Relaxed structures from a DFT study of a Si dangling bond (backed by two Si and one O) near the interface of HfO2/SiO2 on Si(001)

They can include metastable forms and reference structures, such as a clean host or a free molecule. Learned potentials proposed many of the starting structures, and made any amorphous part.

A reaction's end (H5Hf33O131Si122, net moment 1 μB), relaxed in r2SCAN:
291
Lattice="10.8885 0 0 0 10.8885 0 1.0762 -0.3654 37.9438" pbc="T T T"
O 2.844 2.722 0.133
O 8.31 8.108 0.185
Si 9.457 9.261 0.249
Si 4.034 3.836 0.277
Si 1.573 1.736 0.41
Si 1.983 7.032 0.368
Si 4.087 9.385 0.431
Si 7.19 6.97 0.481
Si 7.507 1.802 0.57
Si 9.172 3.583 0.602
Si 0.23 8.14 1.537
Si 2.802 0.055 1.61
Si 8.48 0.015 1.701
Si 5.667 2.772 1.655
Si 3.025 5.453 1.705
Si 5.628 8.191 1.736
Si 8.292 5.385 1.791
Si 0.09 2.767 1.851
Si 4.261 1.369 2.971
Si 9.772 6.79 2.993
Si 1.514 9.523 2.995
Si 7.027 9.573 3.037
Si 1.556 4.155 3.064
Si 4.333 6.795 3.12
Si 9.774 1.291 3.187
Si 6.917 4.101 3.157
Si 5.621 0.021 4.379
Si 2.919 2.733 4.372
Si 8.34 2.702 4.436
Si 0.207 5.487 4.434
Si 2.905 8.184 4.377
Si 8.393 8.164 4.363
Si 5.634 5.462 4.532
Si 0.243 10.833 4.491
Si 1.597 1.367 5.785
Si 6.971 1.359 5.779
Si 4.24 4.075 5.801
Si 9.726 4.087 5.771
Si 1.56 6.843 5.778
Si 7.047 6.833 5.801
Si 4.277 9.537 5.759
Si 9.722 9.495 5.794
Si 8.35 -0.006 7.114
Si 0.205 2.724 7.13
Si 5.627 2.726 7.138
Si 2.9 5.468 7.133
Si 5.652 8.187 7.136
Si 2.943 0.013 7.156
Si 8.384 5.447 7.159
Si 11.084 8.156 7.161
Si 4.305 1.375 8.524
Si 9.707 1.357 8.476
Si 1.552 4.112 8.492
Si 6.991 4.08 8.497
Si 4.285 6.805 8.492
Si 9.735 6.804 8.536
Si 1.561 9.525 8.498
Si 7.017 9.543 8.506
Si 11.048 -0.024 9.831
Si 2.946 2.781 9.838
Si 5.684 0.021 9.872
Si 8.338 2.704 9.853
Si 5.64 5.443 9.863
Si 11.088 5.44 9.887
Si 2.942 8.177 9.858
Si 8.359 8.173 9.88
Si 1.554 1.377 11.077
Si 9.674 4.081 11.2
Si 1.576 6.818 11.222
Si 6.98 6.812 11.228
Si 4.344 9.532 11.203
Si 7.018 1.356 11.291
Si 4.309 4.101 11.276
Si 9.697 9.533 11.271
Si 2.958 0.083 12.409
Si 11.053 2.652 12.437
Si 2.957 5.512 12.61
Si 8.331 5.458 12.583
Si 5.671 8.179 12.638
Si 11.102 8.171 12.585
Si 8.321 -0.042 12.702
Si 5.669 2.726 12.664
Si 1.521 4.037 13.716
Si 1.66 9.605 13.757
Si 4.271 1.309 13.94
Si 9.779 1.322 13.934
Si 9.726 6.813 13.941
Si 7.004 4.117 14.039
Si 4.245 6.916 14.055
Si 6.994 9.48 14.164
Si 2.616 2.517 15.075
Si 10.932 5.18 15.081
Si 0.55 0.183 15.177
Si 8.722 2.965 15.197
Si 3.27 8.77 15.232
Si 5.841 5.764 15.322
Si 5.086 10.397 15.252
Si 8.234 7.844 15.47
O 1.56 1.39 15.622
O 9.839 4.081 15.687
O 7.053 6.762 15.774
H 0.838 5.807 16.161
O 3.048 3.34 16.408
O 8.174 2.185 16.524
O 11.191 10.246 16.577
H 5.36 -0.057 16.652
O 5.098 5.416 16.73
O 2.481 8.649 16.699
O 8.904 8.101 16.957
Si 1.276 9.361 17.549
O 6.471 3.561 17.887
Si 7.852 2.724 18.017
Si 2.585 3.386 17.959
O 10.023 5.915 17.988
O 1.061 3.98 18.082
Si 5.306 4.655 18.132
Si 9.778 7.505 18.2
O 11.217 8.246 18.237
O 9.218 3.476 18.509
O 2.679 1.897 18.559
O 3.82 4.212 18.644
Si 10.495 4.5 18.651
O 1.958 10.263 18.706
O 7.433 1.515 18.977
O 5.941 5.579 19.301
Si 2.069 0.769 19.527
O 8.995 7.742 19.631
O 0.57 1.299 19.891
O 6.671 10.079 19.983
O 10.721 4.759 20.221
Si 7.535 0.554 20.258
O 9.134 0.272 20.428
Si 6.386 5.197 20.814
O 2.936 0.596 20.874
Si 10.392 1.048 21.053
O 7.831 4.54 21.083
Si 9.196 8 21.225
Hf 6.001 8.811 21.316
O 5.286 4.163 21.446
O 6.384 6.671 21.515
O 10.369 8.963 21.575
O 7.086 1.217 21.652
O 3.256 5.765 21.664
Hf 9.718 4.477 21.833
O 10.031 2.43 21.899
O 4.149 8.241 21.881
O 9.322 6.592 22.082
O 1.551 7.706 22.145
O 7.86 8.583 22.058
O 2.848 3.153 22.172
Si 3.889 4.374 22.198
O 11.045 0.292 22.332
Si 3.015 7.193 22.368
O 5.393 10.29 22.574
Hf 3.147 1.044 22.789
O 11.291 4.825 23.148
Hf 0.692 9.242 23.117
Hf 7.584 6.649 23.338
O 2.582 9.965 23.284
Hf 6.579 0.862 23.538
O 4.903 1.971 23.579
O 1.589 1.822 23.737
O 6.472 5.02 23.826
O 3.84 4.609 23.856
Hf 10.433 1.553 23.956
O 8.407 1.998 24.008
O 8.86 4.875 23.953
O 3.347 7.215 24.042
O 5.881 7.626 24.043
Hf 4.439 9.204 24.122
Hf 1.843 3.838 24.177
Hf 10.427 6.039 24.742
O 11.458 7.834 24.652
O 10.625 10.61 24.723
O 8.726 7.459 24.798
O 6.224 10.158 24.887
O 3.72 0.346 25.048
Hf 7.501 3.619 25.019
Hf 5.041 5.934 24.989
O 10.997 3.084 25.259
O 6.579 1.684 25.546
O 1.38 5.489 25.468
Hf 4.54 2.214 25.715
O 2.714 3.02 25.903
O 5.583 4.021 25.936
Hf 2.159 7.327 26.001
O 3.714 8.784 26.018
O 6.696 6.282 26.339
O 3.764 6.036 26.509
O 8.6 9.767 26.53
O 9.784 5.999 26.616
Hf 6.82 -0.238 26.753
O 1.453 0.784 26.84
Hf 8.297 7.59 26.796
Hf 10.521 10.432 26.775
O 7.986 3.771 26.914
O 1.278 9.13 26.853
Hf 3.022 10.484 26.894
O 9.914 1.461 27.022
Hf 0.941 2.727 27.164
O 4.679 0.911 27.348
O 6.465 8.84 27.56
Hf 6.506 4.934 27.914
O 9.973 7.943 28.027
O 1.951 6.916 28.053
O 7.256 1.138 28.191
O 10.382 3.921 28.206
O 2.235 3.817 28.32
Hf 8.866 2.505 28.363
O 4.9 3.695 28.48
Hf 3.387 5.491 28.497
O 8.026 6.178 28.57
Hf 9.964 5.864 28.764
O 2.804 9.697 28.844
O 5.228 6.425 28.869
O 10.621 10.341 28.852
Hf 0.845 8.517 28.955
Hf 5.581 1.872 29.208
O 0.925 1.884 29.318
O 7.296 3.468 29.413
Hf 5.766 8.379 29.411
O 5.387 10.517 29.666
O 3.705 1.515 29.9
O 11.113 6.943 30.103
Hf 2.349 2.997 30.204
O 9.281 1.877 30.261
O 7.454 8.351 30.291
O 2.899 5.141 30.378
Hf 10.898 0.51 30.547
Hf 3.563 10.367 30.527
O 9.533 4.679 30.751
O 0.972 9.397 30.842
O 4.454 8.536 30.964
O 5.857 2.447 31.247
Hf 7.937 3.222 31.389
O 1.892 0.933 31.59
O 1.059 3.718 31.652
Si 7.799 8.38 31.865
O 3.525 3.416 32.05
Si 10.584 4.534 31.964
O 7.035 4.855 32.09
O 9.26 7.842 32.107
Hf 11.261 7.902 32.131
O 9.912 0.066 32.262
O 2.419 7.253 32.284
O 7.504 9.89 32.419
Si 4.815 2.582 32.501
Hf 2.538 5.242 32.458
O 7.835 1.673 32.623
O 11.25 5.844 32.621
O 6.609 7.515 32.613
O 3.051 9.847 32.659
Si 8.466 0.235 32.936
O 4.201 1.108 32.876
Si 2.667 0.492 32.971
O 4.734 6.009 32.986
O 9.761 3.613 33.066
Si 6.384 5.93 33.067
Hf 4.107 8.042 33.062
H 6.294 9.699 33.665
O 5.428 3.279 33.845
O 11.181 8.727 33.935
O 5.479 9.426 34.149
O 1.871 0.799 34.309
O 2.416 5.181 34.424
O 7.17 5.845 34.495
O 8.291 0.076 34.564
Si 9.96 3.463 34.727
O 3.331 7.623 34.85
H 5.251 10.135 34.762
O 11.476 2.897 35.089
O 8.746 2.544 35.245
O 9.214 7.49 35.229
O 3.467 2.518 35.333
O 9.616 4.934 35.284
Si 1.922 1.964 35.444
Si 5.093 2.767 35.367
Si 2.382 6.434 35.443
Si 10.725 8.133 35.353
O 6.167 1.506 35.49
Si 8.457 6.076 35.465
Si 7.805 1.257 35.558
O 11.755 6.944 35.729
O 5.451 3.757 36.612
O 10.794 9.216 36.598
O 1.835 1.269 36.907
O 2.821 5.877 36.911
O 7.837 6.001 36.967
O 8.137 0.808 37.06
H 10.73 3.641 37.216
O 4.084 7.878 37.897

A reaction's end (H5Hf33O131Si122, net moment 1 μB), relaxed in r2SCAN:
291
Lattice="10.8885 0 0 0 10.8885 0 1.0762 -0.3654 37.9438" pbc="T T T"
O 3.075 8.234 0.007
Si 1.432 1.681 0.118
O 2.888 2.446 0.071
O 8.387 8.016 0.206
Si 3.973 3.673 0.278
Si 9.491 9.211 0.281
Si 2.039 7.019 0.373
Si 7.52 1.749 0.541
Si 7.254 6.888 0.502
Si 4.195 9.309 0.501
Si 9.228 3.494 0.597
Si 0.29 8.105 1.565
Si 5.687 2.703 1.663
Si 3.013 5.343 1.681
Si 8.469 10.833 1.701
Si 0.155 2.604 1.826
Si 8.358 5.294 1.806
Si 5.695 8.062 1.792
Si 3.084 10.755 1.943
Si 9.832 6.722 3.005
Si 4.405 1.335 3.123
Si 1.58 4.036 3.055
Si 4.351 6.668 3.123
Si 1.569 9.421 3.091
Si 7.068 9.483 3.077
Si 9.795 1.192 3.187
Si 6.956 4.027 3.165
Si 8.382 2.621 4.447
Si 2.965 2.676 4.421
Si 0.25 5.387 4.439
Si 2.95 8.055 4.432
Si 8.453 8.088 4.391
Si 0.274 10.759 4.524
Si 5.724 10.825 4.475
Si 5.669 5.375 4.553
Si 1.633 1.297 5.811
Si 7.061 1.282 5.846
Si 4.288 4.005 5.848
Si 9.763 4.009 5.785
Si 1.604 6.722 5.819
Si 7.086 6.759 5.814
Si 4.321 9.447 5.79
Si 9.772 9.413 5.833
Si 2.981 -0.067 7.176
Si 5.678 2.646 7.169
Si 0.246 2.655 7.156
Si 2.95 5.382 7.187
Si 8.421 5.371 7.175
Si 0.246 8.066 7.184
Si 5.7 8.109 7.167
Si 8.424 10.802 7.172
Si 4.344 1.299 8.545
Si 9.767 1.289 8.52
Si 1.592 4.032 8.53
Si 7.032 4.01 8.523
Si 4.331 6.736 8.528
Si 1.603 9.447 8.521
Si 7.061 9.47 8.537
Si 9.771 6.728 8.557
Si 5.724 -0.046 9.895
Si 8.381 2.637 9.879
Si 2.988 2.703 9.868
Si 5.685 5.372 9.893
Si 11.126 5.371 9.912
Si 2.985 8.112 9.885
Si 8.402 8.102 9.907
Si 11.102 10.791 9.865
Si 1.6 1.304 11.113
Si 9.711 4.017 11.224
Si 1.613 6.755 11.242
Si 4.382 9.473 11.226
Si 7.056 1.293 11.313
Si 4.349 4.034 11.301
Si 7.021 6.747 11.254
Si 9.739 9.467 11.296
Si 3.005 0.02 12.446
Si 11.089 2.588 12.457
Si 8.37 5.396 12.607
Si 2.995 5.452 12.627
Si 11.144 8.109 12.61
Si 8.36 -0.102 12.721
Si 5.71 2.664 12.691
Si 5.708 8.122 12.653
Si 1.554 3.981 13.727
Si 1.695 9.547 13.784
Si 4.313 1.254 13.974
Si 9.809 1.267 13.956
Si 9.762 6.755 13.962
Si 7.038 4.065 14.062
Si 4.275 6.869 14.067
Si 7.024 9.424 14.176
Si 2.648 2.467 15.09
Si 10.971 5.125 15.098
Si 0.583 0.133 15.193
Si 8.756 2.916 15.216
Si 5.869 5.723 15.328
Si 3.304 8.72 15.263
Si 5.125 10.34 15.28
Si 8.262 7.796 15.476
O 1.596 1.339 15.639
O 9.88 4.024 15.707
O 7.088 6.708 15.794
H 0.882 5.75 16.175
O 3.061 3.31 16.418
O 8.2 2.147 16.547
O 11.22 10.202 16.595
H 5.412 -0.125 16.681
O 5.092 5.397 16.724
O 2.518 8.612 16.734
O 8.931 8.084 16.956
Si 1.304 9.324 17.573
O 6.496 3.572 17.867
Si 7.862 2.716 18.023
Si 2.597 3.362 17.967
O 10.029 5.893 17.98
O 1.075 3.96 18.098
Si 5.313 4.643 18.126
Si 9.796 7.484 18.202
O 11.242 8.207 18.255
O 9.23 3.457 18.529
O 2.685 1.872 18.564
O 3.835 4.186 18.65
Si 10.506 4.486 18.655
O 1.968 10.237 18.732
O 7.405 1.528 18.99
O 5.938 5.58 19.289
Si 2.066 0.754 19.536
O 9.002 7.733 19.624
O 0.565 1.29 19.884
O 6.652 10.091 19.988
O 10.724 4.77 20.221
Si 7.519 0.562 20.264
O 9.119 0.286 20.421
Si 6.371 5.216 20.808
O 2.925 0.602 20.889
Si 10.378 1.062 21.044
O 7.816 4.564 21.085
Si 9.191 8.016 21.214
Hf 5.978 8.831 21.325
O 5.268 4.186 21.441
O 6.363 6.694 21.498
O 10.355 8.99 21.564
O 7.079 1.225 21.66
O 3.236 5.793 21.658
Hf 9.705 4.497 21.823
O 10.016 2.449 21.883
O 4.118 8.271 21.856
O 7.85 8.596 22.041
O 9.319 6.614 22.08
O 1.524 7.727 22.149
O 2.831 3.178 22.165
Si 3.87 4.401 22.19
O 11.024 0.315 22.332
Si 2.992 7.224 22.358
O 5.369 10.318 22.58
Hf 3.132 1.074 22.797
O 11.273 4.853 23.138
Hf 0.671 9.273 23.113
Hf 7.569 6.679 23.319
O 2.562 9.99 23.29
Hf 6.56 0.888 23.543
O 4.891 2.007 23.577
O 1.567 1.854 23.73
O 3.818 4.64 23.847
O 6.448 5.057 23.807
Hf 10.413 1.582 23.947
O 8.84 4.91 23.944
O 8.388 2.031 23.999
O 3.329 7.252 24.035
O 5.859 7.669 24.007
Hf 4.414 9.239 24.123
Hf 1.822 3.87 24.167
Hf 10.409 6.083 24.719
O 11.44 7.878 24.654
O 10.605 10.645 24.723
O 8.707 7.508 24.769
O 6.19 10.194 24.899
O 3.691 0.392 25.042
Hf 7.482 3.656 24.997
Hf 5.016 5.977 24.966
O 10.975 3.118 25.246
O 6.561 1.722 25.544
O 1.357 5.529 25.456
Hf 4.521 2.259 25.709
O 2.694 3.059 25.894
O 5.567 4.067 25.917
Hf 2.131 7.368 26.002
O 3.69 8.824 26.023
O 6.668 6.34 26.301
O 3.738 6.076 26.495
O 8.57 9.83 26.511
O 9.765 6.058 26.589
Hf 6.788 -0.185 26.762
O 1.424 0.827 26.828
Hf 8.272 7.649 26.764
Hf 10.492 10.473 26.777
O 7.973 3.824 26.888
O 1.258 9.176 26.856
Hf 2.99 10.531 26.887
O 9.893 1.507 27.026
Hf 0.913 2.769 27.147
O 4.663 0.951 27.339
O 6.466 8.873 27.553
Hf 6.484 4.984 27.868
O 9.953 8.014 27.995
O 1.918 6.959 28.06
O 7.24 1.199 28.187
O 10.367 3.979 28.174
O 2.214 3.852 28.307
Hf 8.852 2.567 28.362
O 4.875 3.737 28.43
Hf 3.356 5.528 28.479
O 7.997 6.244 28.515
Hf 9.931 5.923 28.728
O 5.196 6.451 28.836
O 2.744 9.787 28.854
O 10.59 10.394 28.86
Hf 11.698 8.576 28.966
Hf 5.569 1.955 29.183
O 0.896 1.93 29.312
O 7.267 3.542 29.381
Hf 5.73 8.388 29.38
O 5.382 10.551 29.643
O 3.702 1.581 29.877
O 11.038 7.01 30.101
Hf 2.319 3.031 30.185
O 9.256 1.967 30.259
O 2.88 5.172 30.369
O 7.346 8.249 30.354
Hf 3.581 10.435 30.503
Hf 10.868 0.561 30.557
O 9.489 4.774 30.66
O 4.369 8.545 30.885
O 0.887 9.433 30.874
O 5.808 2.602 31.212
Hf 7.884 3.328 31.378
O 1.914 0.937 31.561
O 0.987 3.765 31.607
Si 10.517 4.602 31.883
Si 7.669 8.468 31.921
O 3.441 3.445 32.077
O 7.037 5.017 32.068
Hf 11.123 7.951 32.132
O 9.848 0.152 32.241
O 2.346 7.289 32.247
O 9.131 7.914 32.197
O 7.421 10.022 32.269
Hf 2.456 5.262 32.434
Si 4.792 2.68 32.488
O 7.764 1.767 32.591
O 11.184 5.885 32.593
O 6.457 7.669 32.746
O 3.154 9.917 32.69
O 4.233 1.184 32.841
Si 8.373 0.309 32.877
O 4.673 6.025 32.92
Si 2.709 0.563 32.957
O 9.621 3.707 32.95
Hf 4.006 8.032 32.956
Si 6.32 6.019 33.08
O 5.434 3.392 33.812
O 11.148 8.763 33.943
O 1.864 0.921 34.25
O 2.418 5.265 34.398
O 8.255 0.12 34.502
O 7.09 5.928 34.518
Si 9.891 3.553 34.604
O 11.456 3.105 34.79
O 3.352 7.693 34.807
O 3.457 2.643 35.219
O 8.781 2.564 35.211
O 9.546 5.002 35.192
Si 1.874 2.205 35.257
Si 5.088 2.839 35.325
O 9.189 7.541 35.263
O 6.183 1.615 35.44
Si 2.403 6.51 35.426
Si 10.709 8.167 35.37
Si 7.794 1.3 35.499
Si 8.405 6.136 35.462
O 11.767 6.99 35.715
O 5.381 3.748 36.648
O 10.796 9.222 36.635
O 1.596 1.772 36.765
O 2.863 5.939 36.879
O 8.095 0.802 37.012
O 7.845 5.984 36.979
O 5.913 9.587 37.085
H 10.697 3.606 37.197
H 6.642 10.216 37.169
H 2.669 -0.137 37.812

A reaction's end (H5Hf33O131Si122, net moment 1 μB), relaxed in r2SCAN:
291
Lattice="10.8885 0 0 0 10.8885 0 1.0762 -0.3654 37.9438" pbc="T T T"
O 3.022 8.215 0.014
O 2.853 2.724 0.136
O 8.37 8.039 0.165
Si 4.026 3.854 0.287
Si 9.452 9.251 0.252
Si 1.591 1.726 0.404
Si 1.977 7.018 0.399
Si 4.111 9.358 0.428
Si 7.555 1.939 0.531
Si 7.213 6.949 0.488
Si 9.244 3.659 0.589
H 6.975 10.582 0.833
Si 2.834 0.046 1.599
Si 0.234 8.151 1.555
Si 8.313 10.829 1.617
Si 5.685 2.796 1.651
Si 3.006 5.433 1.735
Si 8.312 5.392 1.826
Si 5.651 8.168 1.757
Si 0.091 2.733 1.852
Si 4.294 1.355 2.964
Si 9.793 6.791 3.023
Si 1.535 9.528 2.996
Si 1.558 4.111 3.085
Si 4.334 6.782 3.127
Si 7.044 9.48 3.136
Si 9.714 1.275 3.164
Si 6.924 4.103 3.172
Si 5.632 -0.003 4.394
Si 2.942 2.703 4.381
Si 8.331 2.692 4.447
Si 0.218 5.46 4.447
Si 8.423 8.116 4.443
Si 2.909 8.175 4.387
Si 5.633 5.454 4.546
Si 0.221 10.823 4.465
Si 1.59 1.345 5.777
Si 6.977 1.339 5.793
Si 4.25 4.056 5.812
Si 9.729 4.068 5.782
Si 1.571 6.824 5.787
Si 7.049 6.797 5.843
Si 4.279 9.521 5.774
Si 9.746 9.484 5.822
Si 8.362 -0.021 7.129
Si 0.214 2.707 7.136
Si 2.911 5.451 7.144
Si 2.936 -0.005 7.163
Si 5.634 2.706 7.151
Si 8.389 5.413 7.187
Si 0.215 8.137 7.178
Si 5.657 8.173 7.155
Si 9.718 1.342 8.489
Si 4.304 1.357 8.53
Si 1.559 4.095 8.5
Si 6.996 4.051 8.52
Si 4.293 6.788 8.508
Si 9.742 6.787 8.548
Si 1.573 9.505 8.518
Si 7.026 9.529 8.519
Si 11.056 -0.042 9.844
Si 2.952 2.765 9.848
Si 5.688 0.008 9.88
Si 8.348 2.682 9.872
Si 5.648 5.425 9.877
Si 11.096 5.424 9.898
Si 2.953 8.159 9.876
Si 8.367 8.158 9.892
Si 1.562 1.361 11.089
Si 9.683 4.066 11.212
Si 1.583 6.801 11.234
Si 6.989 6.797 11.239
Si 4.354 9.518 11.215
Si 7.024 1.337 11.304
Si 4.315 4.085 11.288
Si 9.705 9.518 11.283
Si 2.967 0.068 12.421
Si 11.061 2.638 12.449
Si 8.339 5.443 12.594
Si 2.965 5.497 12.622
Si 5.681 8.166 12.648
Si 11.11 8.157 12.597
Si 8.328 -0.058 12.715
Si 5.677 2.711 12.675
Si 1.529 4.023 13.727
Si 1.668 9.592 13.768
Si 9.785 1.308 13.945
Si 4.28 1.295 13.952
Si 7.012 4.104 14.049
Si 9.733 6.799 13.951
Si 4.253 6.904 14.064
Si 7.001 9.465 14.176
Si 2.624 2.503 15.084
Si 10.94 5.167 15.091
Si 0.559 0.171 15.187
Si 8.73 2.953 15.206
Si 3.279 8.758 15.244
Si 5.849 5.753 15.328
Si 5.095 10.384 15.263
Si 8.241 7.831 15.479
O 1.569 1.378 15.635
O 9.847 4.068 15.699
O 7.062 6.747 15.789
H 0.846 5.795 16.17
O 3.057 3.328 16.418
O 8.181 2.175 16.536
O 11.199 10.236 16.589
H 5.369 -0.071 16.664
O 5.098 5.408 16.734
O 2.491 8.64 16.712
O 8.912 8.095 16.964
Si 1.286 9.351 17.56
O 6.479 3.561 17.894
Si 7.858 2.721 18.025
Si 2.592 3.378 17.967
O 10.027 5.909 17.994
O 1.067 3.972 18.09
Si 5.309 4.651 18.136
Si 9.786 7.499 18.206
O 11.226 8.236 18.248
O 9.224 3.47 18.521
O 2.684 1.891 18.57
O 3.826 4.205 18.653
Si 10.501 4.495 18.656
O 1.964 10.254 18.72
O 7.432 1.516 18.988
O 5.943 5.58 19.303
Si 2.072 0.763 19.536
O 9.002 7.74 19.636
O 0.573 1.293 19.899
O 6.67 10.081 19.994
O 10.729 4.758 20.225
Si 7.535 0.555 20.268
O 9.133 0.273 20.438
Si 6.389 5.201 20.816
O 2.938 0.595 20.886
Si 10.393 1.049 21.06
O 7.834 4.547 21.088
Si 9.203 8.004 21.228
Hf 6.001 8.814 21.326
O 5.289 4.168 21.448
O 6.386 6.676 21.515
O 10.373 8.968 21.582
O 7.088 1.219 21.662
O 3.258 5.773 21.669
Hf 9.722 4.48 21.833
O 10.033 2.433 21.904
O 4.147 8.248 21.882
O 9.33 6.596 22.087
O 7.864 8.584 22.06
O 2.854 3.158 22.177
Si 3.892 4.381 22.201
O 1.55 7.709 22.157
O 11.042 0.295 22.343
Si 3.016 7.201 22.374
O 5.392 10.296 22.586
Hf 3.154 1.05 22.797
O 11.296 4.829 23.15
Hf 0.694 9.25 23.126
Hf 7.588 6.654 23.336
O 2.585 9.971 23.295
Hf 6.582 0.865 23.547
O 4.909 1.979 23.591
O 1.593 1.828 23.739
O 6.473 5.027 23.823
O 3.843 4.618 23.858
Hf 10.438 1.556 23.963
O 8.412 2.001 24.013
O 8.863 4.883 23.956
O 3.35 7.226 24.05
O 5.883 7.636 24.037
Hf 4.439 9.212 24.132
Hf 1.848 3.844 24.178
Hf 10.434 6.052 24.735
O 11.465 7.848 24.664
O 10.636 10.618 24.738
O 8.734 7.474 24.788
O 6.222 10.164 24.901
Hf 7.507 3.626 25.015
Hf 5.043 5.944 24.985
O 3.72 0.356 25.059
O 11.003 3.09 25.262
O 1.383 5.499 25.469
O 6.586 1.69 25.555
Hf 4.546 2.22 25.726
O 2.72 3.028 25.904
O 5.592 4.032 25.934
Hf 2.159 7.336 26.012
O 3.719 8.791 26.034
O 6.702 6.294 26.323
O 3.763 6.044 26.509
O 8.604 9.792 26.525
O 9.793 6.017 26.608
Hf 6.821 -0.223 26.764
O 1.458 0.794 26.849
Hf 8.302 7.608 26.783
Hf 10.524 10.438 26.792
O 8 3.779 26.907
O 1.285 9.14 26.87
Hf 3.023 10.494 26.905
O 9.927 1.471 27.037
Hf 0.944 2.734 27.16
O 4.694 0.909 27.356
O 6.499 8.836 27.559
Hf 6.513 4.937 27.891
O 9.979 7.97 28.017
O 1.948 6.924 28.072
O 7.271 1.154 28.198
O 10.395 3.935 28.199
O 2.244 3.817 28.32
Hf 8.881 2.518 28.377
O 4.908 3.689 28.456
Hf 3.384 5.496 28.494
O 8.027 6.196 28.545
Hf 9.96 5.877 28.748
O 5.23 6.41 28.847
O 2.776 9.741 28.867
O 10.624 10.355 28.877
Hf 0.839 8.534 28.978
Hf 5.603 1.903 29.208
O 0.936 1.887 29.345
O 7.303 3.492 29.404
Hf 5.77 8.349 29.388
O 5.413 10.504 29.664
O 3.734 1.527 29.899
O 11.073 6.961 30.112
Hf 2.365 2.993 30.197
O 9.291 1.91 30.271
O 2.918 5.14 30.383
O 7.382 8.222 30.372
Hf 3.608 10.385 30.52
Hf 10.905 0.514 30.585
O 9.54 4.701 30.718
O 4.403 8.488 30.886
O 0.93 9.384 30.886
O 5.849 2.537 31.24
Hf 7.934 3.268 31.393
O 1.951 0.876 31.605
O 1.056 3.717 31.636
Si 10.58 4.538 31.934
Si 7.713 8.422 31.941
O 3.496 3.399 32.073
O 7.084 4.953 32.076
Hf 11.164 7.895 32.14
O 9.173 7.857 32.2
O 9.882 0.111 32.271
O 2.394 7.236 32.268
O 7.465 9.968 32.318
Si 4.83 2.625 32.516
Hf 2.513 5.205 32.458
O 7.805 1.721 32.608
O 11.241 5.839 32.615
O 3.222 9.858 32.701
O 6.501 7.612 32.761
Si 8.41 0.267 32.919
O 4.264 1.14 32.888
O 4.729 5.962 32.931
Hf 4.063 7.968 32.941
Si 2.752 0.496 32.993
O 9.76 3.623 33.031
Si 6.378 5.956 33.093
O 5.431 3.348 33.849
O 11.184 8.75 33.926
O 1.924 0.792 34.311
O 2.459 5.233 34.419
O 8.264 0.1 34.543
O 7.183 5.858 34.509
Si 9.98 3.471 34.693
O 3.463 7.643 34.832
O 11.497 2.898 35.05
O 8.753 2.572 35.178
O 9.257 7.483 35.241
O 3.475 2.56 35.325
O 9.656 4.945 35.255
Si 1.946 1.974 35.435
Si 5.103 2.82 35.376
Si 2.464 6.483 35.443
Si 10.753 8.158 35.357
Si 7.809 1.294 35.535
O 6.194 1.6 35.51
Si 8.489 6.073 35.47
O 11.844 7.016 35.707
H 5.485 9.084 36.195
O 5.422 3.819 36.628
O 10.803 9.229 36.606
O 1.849 1.285 36.899
O 2.862 5.901 36.909
O 8.227 0.922 37.033
O 7.869 5.973 36.97
O 5.832 9.548 36.964
H 10.83 3.758 37.224
